Relaxed structures from a DFT study of interstitial H in amorphous InGaZnO4 of low density (4.75 g/cm³)

They can include metastable forms and reference structures, such as a clean host or a free molecule. Learned potentials proposed many of the starting structures, and made any amorphous part.

A periodic cell (Ga24HIn24O96Zn24, charge -1), relaxed in HSE06:
169
Lattice="13.6523 0 0 0 13.6523 0 0 0 13.6523" pbc="T T T"
Zn 7.882 5.124 0.176
In 10.99 9.602 0.162
O 6.168 0.566 0.31
In 12.749 12.812 0.318
O 9.762 5.07 0.611
O 1.72 6.542 0.609
O 11.499 7.71 0.629
O 12.638 10.747 0.616
In 1.978 1.86 0.769
O 8.846 9.616 0.79
O 6.701 3.978 1.104
O 7.513 6.991 1.055
Zn 9.433 13.489 1.147
Ga 0.598 5.189 1.188
In 5.349 7.716 1.155
Ga 7.476 10.803 1.291
O 3.997 1.99 1.359
O 1.77 3.798 1.425
O 3.544 8.782 1.479
O 11.307 13.64 1.577
Zn 4.976 0.209 1.797
Ga 2.051 7.772 1.927
O 0.451 8.606 2.046
O 3.703 12.456 2.063
O 8.383 12.069 2.175
O 6.129 9.984 2.269
Ga 13.588 10.395 2.268
Ga 9.854 4.936 2.42
O 13.585 12.341 2.436
In 4.03 10.482 2.548
In 12.28 7.621 2.626
O 8.958 0.992 2.689
O 13.417 5.822 2.704
O 1.597 1.276 2.801
Zn 10.698 1.715 2.833
H 5.638 2.53 2.765
Zn 8.19 7.021 2.823
Ga 6.502 4.032 2.943
O 10.377 6.631 3.05
O 1.813 10.704 3.005
In 1.889 12.915 2.974
In 3.444 3.231 3.073
O 10.791 3.586 3.102
O 5.589 7.485 3.208
O 8.101 5.096 3.303
O 12.133 9.755 3.296
O 6.148 0.151 3.369
O 4.806 4.833 3.417
O 2.498 6.729 3.425
Zn 12.061 13.066 3.383
Ga 7.902 13.337 3.416
Zn 6.703 9.063 3.859
O 12.205 1.296 4.044
Ga 4.252 6.513 4.033
In 0.427 2.291 4.216
O 1.927 3.757 4.313
Ga 5.882 1.647 4.394
O 8.35 8.066 4.367
In 0.915 5.57 4.453
O 7.003 3.123 4.553
O 4.062 1.95 4.692
O 3.82 10.082 4.681
Zn 11.257 3.883 4.933
Ga 2.092 10.686 4.854
In 10.21 7.102 5.108
O 12.252 7.502 5.071
Zn 12.547 9.577 5.132
O 2.093 12.554 5.063
O 8.177 12.788 5.137
O 13.175 4.045 5.153
O 11.435 12.575 5.213
In 7.952 4.625 5.585
O 4.089 7.237 5.727
O 6.372 9.491 5.699
O 9.977 5.103 5.779
O 0.799 9.884 5.75
Ga 9.757 12.263 5.879
Ga 4.621 9.028 6.005
O 0.338 1.152 6.06
O 5.914 0.927 6.16
Zn 7.519 7.874 6.24
In 11.877 0.738 6.253
O 0.992 6.344 6.348
Ga 4.249 1.728 6.521
O 11.379 2.704 6.567
O 6.91 6.076 6.632
Ga 1.581 13.499 6.562
O 9.433 7.867 6.837
Zn 13.314 3.287 6.892
O 9.483 10.781 6.863
O 9.689 0.16 7.033
In 7.534 0.128 7.057
In 13.039 7.442 7.109
O 12.197 9.468 7.059
Zn 7.598 10.277 7.213
O 8.234 3.464 7.302
O 2.86 0.924 7.385
O 4.979 3.159 7.398
In 2.598 7.31 7.383
Zn 10.084 3.647 7.678
O 3.85 9.039 7.664
In 0.488 10.273 7.816
O 0.924 12.327 7.793
O 6.947 11.991 7.886
Ga 6.674 3.052 8.139
O 0.946 8.32 8.239
O 6.939 8.654 8.167
In 10.935 10.52 8.388
O 12.181 0.65 8.537
O 0.486 3.097 8.529
O 11.611 6.619 8.464
Ga 9.951 7.47 8.488
O 2.864 5.697 8.604
Zn 4.187 4.368 8.686
In 6.779 6.515 8.669
O 7.179 1.406 8.8
Zn 10.274 0.15 8.859
Zn 1.934 1.724 8.944
O 11.164 3.801 9.237
Zn 5.163 9.019 9.158
O 6.185 4.465 9.313
Zn 1.386 4.71 9.264
O 12.811 10.923 9.31
O 8.77 6.372 9.402
O 10.133 8.975 9.525
Zn 12.498 2.407 9.577
O 10.098 11.988 9.599
In 13.323 12.845 9.571
O 3.002 3.148 9.729
In 6.611 11.778 9.836
Ga 11.743 5.401 9.887
O 5.42 7.241 10.028
O 1.11 0.461 10.223
O 13.498 5.301 10.38
O 5.079 10.521 10.393
O 9.88 0.907 10.564
In 7.938 1.358 10.757
Ga 9.343 9.676 11.016
O 7.761 10.494 10.984
O 6.716 13.354 11.143
Zn 6.376 4.192 11.219
Ga 9.037 6.351 11.217
O 13.292 2.615 11.427
O 10.774 5.836 11.427
Ga 3.123 3.211 11.531
In 10.396 12.697 11.553
Zn 5.697 6.978 11.845
O 12.441 13.113 11.83
Ga 0.643 1.112 11.87
Ga 0.136 4.336 11.927
O 1.979 4.613 11.991
O 7.473 5.723 11.969
O 9.084 8.05 12.022
Zn 6.031 10.176 12.021
O 7.274 2.719 12.061
O 10.491 10.601 12.112
O 4.731 3.682 12.209
O 2.362 1.803 12.364
Ga 7.065 13.035 12.922
O 6.278 8.569 13.017
O 8.917 13.228 12.991
Zn 3.007 5.739 13.131
Zn 11.299 5.952 13.385
O 4.706 6.402 13.361
O 13.012 4.925 13.476
Ga 8.044 8.264 13.509
O 6.498 11.403 13.503
O 0.584 0.516 13.627
In 5.748 2.542 13.645

A periodic cell (Ga24HIn24O96Zn24, charge -1), relaxed in r2SCAN:
169
Lattice="13.6523 0 0 0 13.6523 0 0 0 13.6523" pbc="T T T"
In 10.939 9.618 0.123
Zn 7.917 5.178 0.196
In 12.714 12.697 0.181
O 6.218 0.515 0.274
O 11.398 7.71 0.599
O 12.651 10.665 0.598
O 9.781 5.072 0.656
H 3.741 2.093 0.777
O 8.812 9.617 0.781
In 1.353 1.942 0.911
O 1.847 6.009 1.046
Zn 9.458 13.468 1.045
O 7.546 7.015 1.086
O 6.8 3.984 1.207
In 5.368 7.703 1.206
Ga 0.254 5.074 1.328
Ga 7.425 10.781 1.288
O 4.377 2.151 1.515
O 3.484 8.633 1.491
O 11.317 13.538 1.486
Zn 5.079 0.039 1.73
O 0.159 3.299 1.818
O 0.481 8.565 1.838
Ga 2.011 7.61 2.016
O 8.326 12.101 2.107
O 3.777 12.389 2.091
O 6.104 9.872 2.232
Ga 0.029 10.376 2.219
O 0.018 12.356 2.332
O 8.979 1.041 2.527
Ga 9.874 4.976 2.465
In 12.258 7.717 2.544
In 3.985 10.363 2.551
Zn 10.694 1.732 2.817
O 13.279 5.931 2.812
Zn 8.424 7.227 2.756
O 1.87 1.356 2.856
Ga 6.522 4.383 2.949
O 1.824 10.662 3.031
In 1.949 12.921 2.971
O 10.398 6.691 3.076
O 10.707 3.595 3.207
O 6.22 0.344 3.278
In 3.44 3.154 3.267
O 5.545 7.435 3.284
O 12.256 9.746 3.316
Zn 12.092 13.018 3.269
Ga 7.958 13.411 3.34
O 4.758 4.842 3.406
O 8.123 5.275 3.385
O 2.403 6.885 3.689
O 12.208 1.265 3.932
In 0.281 2.504 3.927
Zn 6.693 9 3.864
Ga 4.182 6.529 4.137
O 1.842 3.946 4.153
O 6.892 3.172 4.333
O 8.425 8.168 4.368
Ga 5.98 1.602 4.542
In 0.767 5.73 4.61
O 3.834 10.05 4.706
O 4.165 1.936 4.761
Ga 2.116 10.687 4.895
Zn 11.246 3.906 5.012
O 11.479 12.523 5.089
O 2.106 12.562 5.065
O 8.223 12.892 5.07
O 13.155 4.089 5.189
In 10.303 7.119 5.166
O 12.386 7.434 5.166
Zn 12.627 9.534 5.16
In 7.965 4.63 5.546
O 6.38 9.473 5.698
O 0.854 9.839 5.798
Ga 9.796 12.24 5.766
O 9.986 5.126 5.856
O 4.127 7.199 5.859
O 0.355 1.243 5.953
Ga 4.632 9.019 6.053
In 11.919 0.705 6.152
Zn 7.551 7.868 6.207
O 5.989 0.928 6.259
Ga 1.549 13.568 6.524
Ga 4.294 1.715 6.619
O 11.405 2.664 6.562
O 6.92 6.076 6.602
O 0.992 6.202 6.634
Zn 13.421 3.128 6.835
O 9.437 7.901 6.843
O 9.474 10.769 6.757
O 9.814 0.118 6.976
In 7.67 0.126 7.108
O 12.206 9.468 7.066
O 8.242 3.347 7.169
Zn 7.617 10.259 7.174
In 13.056 7.45 7.255
O 2.859 0.941 7.387
O 5.007 3.186 7.423
In 2.634 7.324 7.512
Zn 10.095 3.607 7.655
O 3.861 9.084 7.713
In 0.493 10.32 7.842
O 6.962 11.979 7.829
O 0.909 12.392 7.773
Ga 6.719 3.046 8.146
O 6.952 8.665 8.18
O 0.976 8.37 8.342
In 10.903 10.561 8.332
O 12.271 0.691 8.539
O 0.571 3.088 8.523
O 11.565 6.619 8.51
Ga 9.914 7.475 8.502
In 6.735 6.525 8.643
O 2.91 5.674 8.733
Zn 10.379 0.176 8.815
O 7.261 1.416 8.821
Zn 4.198 4.307 8.811
Zn 2.018 1.744 8.989
Zn 1.261 4.836 9.028
O 11.159 3.76 9.231
Zn 5.195 9.052 9.174
O 6.244 4.461 9.323
O 12.763 10.978 9.289
O 8.732 6.356 9.388
O 10.105 9.006 9.491
O 9.944 12.008 9.51
Zn 12.542 2.415 9.568
In 13.375 12.887 9.615
In 6.664 11.78 9.8
O 3.243 2.946 9.866
Ga 11.701 5.37 9.889
O 5.396 7.258 10.037
O 1.275 0.442 10.268
O 13.491 5.329 10.314
O 5.085 10.559 10.377
O 10.006 0.943 10.524
In 8.049 1.34 10.77
Ga 9.317 9.679 10.985
O 7.748 10.524 11.054
O 6.721 13.384 11.103
Zn 6.421 4.202 11.221
Ga 8.996 6.348 11.2
O 13.425 2.649 11.412
O 10.723 5.802 11.42
In 10.396 12.671 11.458
Ga 3.213 3.216 11.645
O 12.444 13.029 11.707
Zn 5.635 6.953 11.848
Ga 0.811 1.163 11.859
Ga 0.205 4.412 11.876
O 2.048 4.635 12.038
O 7.451 5.746 12.014
O 9.076 8.055 11.998
Zn 5.983 10.156 12.005
O 7.481 2.8 12.053
O 10.498 10.603 12.052
O 4.855 3.643 12.305
O 2.402 1.94 12.708
Ga 7.077 12.957 12.854
O 8.913 13.241 12.896
O 6.239 8.551 13.005
Zn 3.033 5.691 13.258
Zn 11.243 5.982 13.335
O 13.015 5.117 13.353
O 4.724 6.367 13.405
O 0.571 0.377 13.517
Ga 8.01 8.273 13.468
O 6.429 11.384 13.505
In 6.076 2.525 13.615

A periodic cell (Ga24HIn24O96Zn24, charge -1), relaxed in HSE06:
169
Lattice="13.6523 0 0 0 13.6523 0 0 0 13.6523" pbc="T T T"
O 0.556 0.618 0.012
In 10.977 9.654 0.128
O 6.347 0.447 0.233
Zn 7.923 5.189 0.173
In 12.793 12.841 0.289
O 9.784 5.123 0.644
O 11.423 7.762 0.626
O 12.626 10.771 0.608
O 8.826 9.604 0.766
In 1.667 2.16 0.985
O 1.753 6.078 1.013
O 6.834 3.965 1.141
O 7.518 7.021 1.07
Zn 9.469 13.42 1.11
H 3.97 2.213 1.151
In 5.336 7.701 1.175
Ga 7.448 10.768 1.289
Ga 0.22 5.056 1.364
O 3.469 8.655 1.48
O 4.791 2.028 1.633
O 11.328 13.609 1.557
Zn 5.152 13.651 1.698
O 0.13 3.302 1.857
O 0.458 8.605 1.876
Ga 1.983 7.636 2.003
O 3.787 12.376 2.069
O 6.095 9.911 2.227
Ga 13.643 10.404 2.223
O 8.361 12.035 2.164
Ga 9.864 4.976 2.448
O 0 12.344 2.394
In 3.975 10.37 2.542
O 8.973 0.981 2.59
In 12.244 7.736 2.592
Zn 10.707 1.722 2.764
O 13.286 5.972 2.841
Zn 8.38 7.189 2.751
O 1.694 1.242 2.942
Ga 6.515 4.325 2.883
O 1.827 10.68 3.026
In 1.962 12.906 2.974
In 3.363 3.276 3.125
O 10.375 6.688 3.066
O 10.66 3.58 3.181
O 5.526 7.488 3.24
O 6.219 0.209 3.333
O 12.219 9.772 3.311
Zn 12.116 13.062 3.347
O 4.8 4.874 3.392
O 8.1 5.248 3.351
Ga 7.964 13.347 3.388
O 2.43 6.838 3.628
In 0.265 2.48 3.906
Zn 6.675 9.031 3.853
O 12.152 1.288 4.01
Ga 4.206 6.539 4.103
O 6.898 3.134 4.27
O 1.864 3.872 4.329
Ga 5.919 1.593 4.441
O 8.381 8.145 4.357
In 0.823 5.653 4.568
O 4.147 2.032 4.67
O 3.82 10.044 4.69
Ga 2.11 10.697 4.888
Zn 11.226 3.868 4.987
In 10.235 7.102 5.149
O 2.126 12.554 5.081
O 8.22 12.827 5.116
O 13.126 4.075 5.165
O 12.26 7.532 5.164
Zn 12.586 9.587 5.166
O 11.467 12.542 5.177
In 7.931 4.593 5.501
O 6.367 9.476 5.694
O 9.942 5.106 5.799
O 4.123 7.212 5.819
O 0.823 9.893 5.789
Ga 9.792 12.245 5.853
O 0.316 1.203 6.008
Ga 4.62 9.021 6.035
In 11.896 0.729 6.189
O 5.956 0.975 6.196
Zn 7.509 7.843 6.196
Ga 4.248 1.781 6.511
O 0.966 6.34 6.492
Ga 1.556 13.564 6.528
O 11.383 2.671 6.579
O 6.917 6.038 6.592
Zn 13.438 3.127 6.805
O 9.401 7.87 6.839
O 9.492 10.767 6.832
O 9.738 0.131 7.024
In 7.59 0.118 7.062
O 12.215 9.517 7.092
O 8.221 3.361 7.151
In 13.037 7.495 7.202
Zn 7.616 10.25 7.171
O 2.858 0.981 7.351
O 4.986 3.198 7.389
In 2.592 7.333 7.456
Zn 10.08 3.632 7.647
O 3.837 9.068 7.687
In 0.504 10.339 7.845
O 6.95 11.974 7.835
O 0.963 12.389 7.806
Ga 6.691 3.044 8.096
O 6.918 8.638 8.15
O 0.957 8.388 8.306
In 10.937 10.551 8.391
O 0.542 3.083 8.511
O 11.587 6.633 8.487
Ga 9.927 7.47 8.485
O 12.25 0.668 8.562
In 6.757 6.509 8.629
Zn 4.201 4.355 8.745
O 2.886 5.698 8.652
Zn 10.368 0.147 8.839
O 7.222 1.414 8.778
Zn 2.001 1.739 8.985
O 11.148 3.794 9.229
Zn 1.363 4.724 9.193
Zn 5.158 9.004 9.16
O 6.243 4.449 9.291
O 12.804 11.002 9.312
O 8.739 6.361 9.375
O 10.112 8.985 9.494
Zn 12.539 2.434 9.569
O 10.017 11.987 9.565
In 13.403 12.901 9.629
O 3.095 3.117 9.815
In 6.633 11.735 9.785
Ga 11.737 5.389 9.88
O 5.413 7.217 10.023
O 1.222 0.485 10.298
O 13.509 5.32 10.351
O 5.068 10.524 10.367
O 9.983 0.904 10.553
In 8.038 1.319 10.696
Ga 9.32 9.659 10.987
O 7.733 10.464 10.99
O 6.81 13.322 11.074
Zn 6.44 4.165 11.19
Ga 9.004 6.344 11.184
O 13.388 2.663 11.419
O 10.741 5.845 11.398
In 10.473 12.656 11.497
Ga 3.217 3.195 11.625
Zn 5.628 6.927 11.845
O 12.489 13.044 11.802
Ga 0.796 1.205 11.93
Ga 0.182 4.398 11.922
O 7.497 2.748 11.997
O 7.461 5.718 11.978
O 9.05 8.039 11.992
Zn 5.984 10.133 11.994
O 10.507 10.564 12.042
O 2.034 4.597 12.07
O 4.89 3.561 12.244
O 2.448 1.858 12.561
Ga 7.181 12.898 12.821
O 9.011 13.109 12.949
O 6.229 8.528 12.996
Zn 2.994 5.645 13.32
Zn 11.255 6.034 13.329
O 12.99 5.119 13.382
O 4.683 6.363 13.396
Ga 8.005 8.273 13.466
O 6.496 11.343 13.474
In 6.119 2.457 13.578

A periodic cell (Ga24HIn24O96Zn24, charge -1), relaxed in r2SCAN:
169
Lattice="13.6523 0 0 0 13.6523 0 0 0 13.6523" pbc="T T T"
Zn 7.808 5.097 0.125
O 6.196 0.556 0.2
O 12.015 7.347 0.16
In 12.901 12.85 0.291
O 9.7 4.959 0.551
O 1.511 6.657 0.558
In 11.128 9.631 0.566
O 12.965 10.772 0.568
In 2.091 1.94 0.721
O 8.697 9.528 0.839
O 7.472 6.928 1.006
O 6.672 3.907 1.12
In 5.306 7.739 1.149
Ga 0.553 5.169 1.168
Zn 9.512 13.282 1.228
Ga 7.395 10.749 1.294
O 4.156 2.064 1.41
O 1.925 3.931 1.35
O 3.459 8.765 1.496
O 11.378 13.478 1.609
Zn 5.066 0.198 1.7
Ga 1.945 7.804 1.955
O 3.824 12.491 2.099
O 6.047 9.868 2.239
O 8.275 12.002 2.238
O 0.225 12.616 2.243
O 0.392 8.702 2.311
Ga 0.12 10.601 2.271
Ga 9.829 4.805 2.362
In 12.208 7.621 2.469
Zn 8.403 7.131 2.638
In 4.016 10.473 2.566
O 9.062 0.9 2.7
O 13.336 5.79 2.658
O 1.778 1.472 2.812
Zn 10.851 1.518 2.796
Ga 6.468 4.316 2.863
O 10.366 6.535 2.916
O 10.75 3.437 3.037
O 1.903 10.797 3.045
In 2.061 13.066 3.025
In 3.315 3.244 3.088
O 5.541 7.398 3.204
O 6.21 0.337 3.275
O 4.73 4.816 3.338
O 8.096 5.173 3.27
O 2.42 6.669 3.376
Zn 12.195 12.76 3.431
Ga 7.92 13.35 3.436
O 12.414 10.765 3.531
Zn 6.691 8.928 3.802
O 12.312 1.127 4.023
Ga 4.159 6.506 4.013
In 0.399 2.282 4.244
O 6.832 3.166 4.295
O 8.391 8.042 4.294
O 1.871 3.798 4.41
In 0.81 5.602 4.44
Ga 5.895 1.613 4.492
O 4.084 1.971 4.652
O 3.831 10.107 4.716
Zn 11.17 3.805 4.856
O 12.213 7.724 4.874
Ga 2.105 10.735 4.904
In 10.227 7.099 5.03
O 13.071 4.071 5.113
Zn 12.541 9.788 5.106
O 2.128 12.614 5.113
O 8.103 12.854 5.187
O 11.394 12.569 5.375
In 7.9 4.639 5.463
O 6.371 9.431 5.632
O 9.947 5.089 5.689
O 4.006 7.23 5.704
O 0.843 9.885 5.807
Ga 9.685 12.309 5.937
Ga 4.614 9.002 5.992
O 0.347 1.196 6.122
O 5.885 0.977 6.234
Zn 7.58 7.873 6.21
In 11.899 0.7 6.291
O 0.893 6.395 6.333
Ga 4.193 1.803 6.512
O 11.32 2.661 6.488
O 6.899 6.085 6.567
Ga 1.566 13.524 6.616
O 9.475 7.853 6.805
O 9.389 10.759 6.826
Zn 13.22 3.354 6.865
In 12.964 7.537 7.043
O 12.129 9.522 7.019
O 8.168 3.369 7.1
Zn 7.487 10.302 7.086
In 7.485 0.139 7.174
O 9.613 0.151 7.156
O 4.951 3.254 7.323
O 2.851 0.977 7.395
In 2.517 7.397 7.371
Zn 10.004 3.589 7.576
O 3.882 9.035 7.67
In 0.389 10.33 7.836
O 6.937 11.961 7.911
O 0.902 12.363 7.853
Ga 6.647 3.082 8.08
O 6.979 8.653 8.122
O 0.86 8.367 8.267
O 11.588 6.584 8.394
In 10.785 10.518 8.373
O 0.438 3.142 8.472
Ga 9.935 7.449 8.48
O 12.137 0.628 8.561
Zn 4.165 4.463 8.618
O 2.817 5.759 8.561
In 6.749 6.548 8.628
O 7.178 1.498 8.85
Zn 10.25 0.09 8.947
Zn 1.895 1.8 8.905
O 11.133 3.746 9.098
Zn 5.22 9.081 9.14
O 6.178 4.501 9.238
Zn 1.335 4.764 9.167
O 12.623 11.016 9.27
O 8.745 6.338 9.368
Zn 12.46 2.373 9.519
O 10.189 8.912 9.578
O 2.973 3.237 9.658
O 9.735 11.897 9.673
In 13.313 12.881 9.664
Ga 11.72 5.334 9.782
In 7.268 11.563 9.871
O 5.386 7.26 10.005
O 1.182 0.492 10.189
O 13.471 5.328 10.331
O 5.417 10.575 10.295
O 9.974 0.839 10.667
In 8.017 1.343 10.781
Zn 6.409 4.183 11.121
O 6.96 13.23 11.099
Ga 9.012 6.247 11.189
Ga 9.598 9.488 11.231
O 13.339 2.631 11.292
O 10.719 5.603 11.338
O 7.975 10.265 11.302
Ga 3.162 3.322 11.454
In 10.421 12.543 11.634
Ga 0.766 1.216 11.809
Ga 0.166 4.33 11.845
Zn 5.568 6.93 11.824
O 12.479 13.051 11.771
O 7.416 5.697 11.936
O 7.319 2.754 12.036
O 1.988 4.67 11.98
Zn 6.047 10.174 12.014
O 4.781 3.736 12.126
O 9.198 7.854 12.123
O 2.499 1.865 12.317
O 10.707 10.477 12.299
Ga 7.125 12.958 12.905
O 6.196 8.515 12.965
O 8.973 13.065 13.084
Zn 11.264 5.581 13.25
Zn 2.913 5.745 13.264
O 4.639 6.361 13.396
H 12.91 7.418 13.443
Ga 7.977 8.238 13.435
In 5.747 2.529 13.542
O 13.033 4.684 13.459
O 6.401 11.398 13.529
O 0.572 0.745 13.569

A periodic cell (Ga24HIn24O96Zn24, charge -1), relaxed in HSE06:
169
Lattice="13.6523 0 0 0 13.6523 0 0 0 13.6523" pbc="T T T"
Zn 7.827 5.074 0.127
O 12.05 7.293 0.113
O 6.17 0.561 0.213
In 12.912 12.857 0.297
In 11.133 9.633 0.534
O 9.714 4.943 0.565
O 1.491 6.655 0.554
O 12.958 10.789 0.559
In 2.087 1.94 0.736
O 8.663 9.522 0.87
O 7.471 6.908 1.003
O 6.674 3.896 1.128
In 5.288 7.737 1.141
Ga 0.545 5.16 1.165
Zn 9.501 13.311 1.219
Ga 7.381 10.755 1.307
O 4.145 2.075 1.421
O 1.878 3.901 1.385
O 3.45 8.766 1.495
O 11.379 13.485 1.587
Zn 5.062 0.211 1.734
Ga 1.931 7.805 1.949
O 3.824 12.485 2.109
O 8.262 12.025 2.219
O 0.234 12.609 2.237
O 0.383 8.704 2.299
O 6.03 9.892 2.253
Ga 0.108 10.601 2.265
Ga 9.842 4.808 2.376
In 12.187 7.634 2.389
O 13.336 5.817 2.646
Zn 8.406 7.115 2.637
In 4.005 10.47 2.563
O 9.082 0.888 2.729
O 1.791 1.449 2.821
Zn 10.869 1.526 2.787
Ga 6.479 4.314 2.868
O 10.373 6.542 2.913
O 10.76 3.441 3.044
O 1.9 10.789 3.042
In 2.06 13.05 3.016
In 3.324 3.246 3.089
O 5.529 7.407 3.178
O 6.237 0.351 3.29
O 4.738 4.815 3.333
O 8.106 5.163 3.269
O 2.421 6.664 3.357
Zn 12.199 12.764 3.427
O 12.431 10.784 3.547
Ga 7.938 13.34 3.456
Zn 6.678 8.941 3.81
O 12.335 1.122 4.016
Ga 4.158 6.506 3.992
In 0.42 2.267 4.232
O 6.841 3.184 4.312
O 8.378 8.036 4.284
O 1.875 3.793 4.391
In 0.81 5.588 4.413
Ga 5.915 1.626 4.5
O 4.11 1.991 4.656
O 3.839 10.108 4.708
Zn 11.19 3.813 4.865
O 12.186 7.743 4.912
Ga 2.117 10.738 4.896
In 10.218 7.119 5.02
O 13.096 4.043 5.097
Zn 12.569 9.779 5.109
O 2.144 12.612 5.098
O 8.121 12.827 5.201
O 11.387 12.594 5.405
In 7.922 4.635 5.476
O 9.95 5.106 5.648
O 4.008 7.233 5.678
O 6.375 9.418 5.652
O 0.872 9.886 5.811
Ga 4.614 9.003 5.99
Ga 9.695 12.314 5.992
O 0.373 1.187 6.105
O 5.9 0.973 6.231
Zn 7.555 7.851 6.198
In 11.941 0.702 6.285
O 0.875 6.405 6.285
Ga 4.209 1.797 6.509
O 11.342 2.648 6.492
O 6.904 6.061 6.577
Ga 1.591 13.513 6.608
O 9.448 7.847 6.798
Zn 13.253 3.335 6.853
O 9.423 10.786 6.918
In 12.965 7.546 7.035
O 12.175 9.541 7.042
O 8.182 3.377 7.119
In 7.478 0.119 7.175
O 9.577 0.166 7.184
Zn 7.542 10.266 7.16
O 4.965 3.238 7.328
In 2.512 7.361 7.327
O 2.871 0.967 7.389
Zn 10.017 3.527 7.604
O 3.847 9.014 7.648
In 0.467 10.306 7.844
O 0.935 12.35 7.836
O 6.888 11.951 7.91
Ga 6.656 3.073 8.083
O 6.922 8.641 8.14
O 0.882 8.331 8.241
O 11.584 6.621 8.403
In 10.895 10.524 8.421
O 0.468 3.132 8.464
O 2.815 5.731 8.512
Ga 9.929 7.49 8.476
O 12.182 0.62 8.557
Zn 4.173 4.443 8.623
In 6.758 6.537 8.627
O 7.162 1.481 8.847
Zn 1.923 1.781 8.92
Zn 10.291 0.095 8.951
O 11.161 3.758 9.102
O 6.194 4.488 9.241
Zn 1.342 4.758 9.177
Zn 5.141 9.007 9.155
O 12.774 10.954 9.317
O 8.742 6.374 9.363
Zn 12.493 2.379 9.514
O 10.161 8.949 9.577
O 2.993 3.224 9.678
O 10.02 11.928 9.698
In 13.339 12.855 9.662
Ga 11.712 5.359 9.781
In 6.85 11.633 9.88
O 5.378 7.205 10.003
O 1.195 0.469 10.2
O 13.462 5.312 10.334
O 5.188 10.496 10.377
O 9.935 0.863 10.659
In 7.992 1.333 10.775
Zn 6.423 4.17 11.126
O 7.865 10.378 11.143
O 6.848 13.277 11.121
Ga 9.003 6.306 11.18
Ga 9.491 9.601 11.177
O 13.366 2.613 11.294
O 10.698 5.639 11.326
Ga 3.172 3.316 11.471
In 10.442 12.598 11.65
Ga 0.776 1.192 11.818
Ga 0.173 4.311 11.84
Zn 5.605 6.926 11.83
O 12.495 13.075 11.792
O 7.432 5.695 11.937
O 7.316 2.733 12.04
O 1.993 4.674 11.957
O 4.793 3.721 12.135
O 9.11 7.942 12.062
Zn 6.016 10.159 12.052
O 2.493 1.876 12.336
O 10.586 10.519 12.327
Ga 7.11 12.978 12.918
O 6.204 8.508 12.984
O 8.95 13.127 13.061
Zn 11.271 5.541 13.231
Zn 2.879 5.828 13.191
O 4.612 6.393 13.377
H 12.942 7.351 13.398
O 13.043 4.647 13.452
Ga 7.981 8.229 13.466
O 6.415 11.402 13.524
O 0.603 0.723 13.577
In 5.749 2.527 13.552
